Relaxed point defects in AlRuO4 (P21/c)

Each is one defect in a periodic cell, named by the atoms that it adds and removes. Nearby atoms may have rearranged, and its site needn't be the most stable one. Unless it was free, the lattice is the bulk crystal's, which may come from another functional.

One interstitial Cl atom (Al16ClO64Ru16, net moment 1 μB), relaxed in r2SCAN with the lattice free:
97
Lattice="-2.2134 -8.9848 4.9402 0.025 17.9752 0.0208 -6.3663 17.9545 -9.8205" pbc="T T T"
O -6.344 18.858 -8.121
O -6.288 23.337 -8.112
O -6.277 27.819 -8.101
O -6.353 32.284 -8.092
Al -7.453 15.692 -7.36
Ru -4.855 17.992 -7.355
Al -7.466 20.261 -7.331
Al -7.446 24.696 -7.304
Al -7.435 29.159 -7.342
Ru -4.781 31.418 -7.341
O -5.935 16.566 -6.618
O -5.944 21.088 -6.612
O -5.937 25.559 -6.604
O -5.963 30.043 -6.592
O -7.374 19.318 -5.651
O -4.667 23.307 -5.66
O -4.703 14.301 -5.619
O -7.391 14.803 -5.638
O -4.702 18.847 -5.619
O -7.413 23.79 -5.648
O -4.655 27.834 -5.649
O -7.4 28.273 -5.626
Ru -5.898 11.182 -4.9
Al -8.564 13.473 -4.879
Ru -5.86 15.691 -4.887
Al -8.517 17.938 -4.855
Ru -5.879 20.206 -4.871
Ru -5.87 24.658 -4.868
Al -3.26 13.375 -4.817
Al -3.201 17.982 -4.846
O -7.064 12.569 -4.156
O -4.31 25.663 -4.239
O -7.07 8.095 -4.138
O -4.339 12.045 -4.111
O -4.309 16.589 -4.129
O -7.023 17.074 -4.133
O -4.315 21.107 -4.12
O -7.091 21.527 -4.118
O -2.917 23.368 -3.589
O -6.007 23.736 -3.293
O -3.269 9.695 -3.181
O -5.825 10.32 -3.162
O -5.781 14.83 -3.168
O -3.112 18.862 -3.188
O -5.775 19.328 -3.158
O -3.152 14.295 -3.134
Al -4.055 8.128 -2.59
Al -4.287 11.208 -2.425
Ru -6.987 13.47 -2.435
Ru -1.582 13.453 -2.426
Al -4.257 15.721 -2.447
Ru -6.964 17.944 -2.406
Al -4.262 20.204 -2.431
Cl -3.854 5.582 -2.161
O -2.733 12.025 -1.728
O -5.425 12.521 -1.709
O -2.739 16.593 -1.71
O -5.39 17.076 -1.692
O -2.715 21.072 -1.732
O -5.498 3.551 -1.634
O -2.634 7.779 -1.572
O -5.474 8.159 -1.607
O -4.169 14.807 -0.801
O -1.466 5.379 -0.708
O -1.37 9.88 -0.703
O -4.197 10.285 -0.738
O -1.497 14.313 -0.711
O -1.471 18.855 -0.705
O -4.193 19.344 -0.728
O -4.319 5.839 -0.367
Al -5.335 13.329 -0.093
Al -5.289 17.991 -0.056
Ru -2.662 2.275 -0.002
Ru -2.619 11.173 0.016
Al 0.015 13.466 0.022
Ru -2.685 15.718 0.014
Al 0.013 17.932 0.015
Ru -2.653 6.749 0.106
O -3.851 -0.873 0.741
O -3.808 12.54 0.739
O -1.155 -1.365 0.768
O -1.138 3.161 0.775
O -3.874 3.59 0.776
O -1.109 7.618 0.829
O -3.857 8.121 0.805
O -1.131 12.098 0.795
O -2.606 -3.121 1.739
O -2.582 1.399 1.72
O -2.589 5.856 1.8
O -2.571 10.333 1.761
Ru -3.626 0.017 2.496
Ru -3.773 8.989 2.515
Ru -3.699 13.453 2.466
O -2.245 -5.403 3.247
O -2.134 -0.898 3.295
O -2.236 3.59 3.27
O -2.244 8.088 3.266
